Relaxed crystal structures

EuCu4As2 (R-3m), relaxed in r2SCAN+rVV10:
{"group": "R-3m", "cell": {"a": 4.112, "c": 22.844}, "sites": [["Eu", "3a", 0, 0, 0], ["Cu", "6c", 0, 0, 0.1458], ["Cu", "6c", 0, 0, 0.4403], ["As", "6c", 0, 0, 0.2518]]}

KCu4Ge2 (R-3m), relaxed in r2SCAN+rVV10:
{"group": "R-3m", "cell": {"a": 4.032, "c": 26.427}, "sites": [["K", "3a", 0, 0, 0], ["Cu", "6c", 0, 0, 0.1474], ["Cu", "6c", 0, 0, 0.4528], ["Ge", "6c", 0, 0, 0.2419]]}

NaCu4Si2 (R-3m), relaxed in r2SCAN+rVV10:
{"group": "R-3m", "cell": {"a": 4.005, "c": 23.037}, "sites": [["Na", "3a", 0, 0, 0], ["Cu", "6c", 0, 0, 0.1397], ["Cu", "6c", 0, 0, 0.4388], ["Si", "6c", 0, 0, 0.2435]]}

KCu4Si2 (R-3m), relaxed in r2SCAN+rVV10:
{"group": "R-3m", "cell": {"a": 4.031, "c": 25.482}, "sites": [["K", "3a", 0, 0, 0], ["Cu", "6c", 0, 0, 0.1417], ["Cu", "6c", 0, 0, 0.4465], ["Si", "6c", 0, 0, 0.2354]]}

MnCu4Te2 (R-3m), relaxed in r2SCAN+rVV10:
{"group": "R-3m", "cell": {"a": 4.035, "c": 26.517}, "sites": [["Mn", "3a", 0, 0, 0], ["Cu", "6c", 0, 0, 0.173], ["Cu", "6c", 0, 0, 0.4538], ["Te", "6c", 0, 0, 0.2716]]}

MnCu4Sb2 (R-3m), relaxed in r2SCAN+rVV10:
{"group": "R-3m", "cell": {"a": 4.142, "c": 23.116}, "sites": [["Mn", "3a", 0, 0, 0], ["Cu", "6c", 0, 0, 0.1514], ["Cu", "6c", 0, 0, 0.4476], ["Sb", "6c", 0, 0, 0.266]]}

KCu4Ga2 (R-3m), relaxed in r2SCAN+rVV10:
{"group": "R-3m", "cell": {"a": 4.162, "c": 25.165}, "sites": [["K", "3a", 0, 0, 0], ["Cu", "6c", 0, 0, 0.1371], ["Cu", "6c", 0, 0, 0.4499], ["Ga", "6c", 0, 0, 0.2338]]}
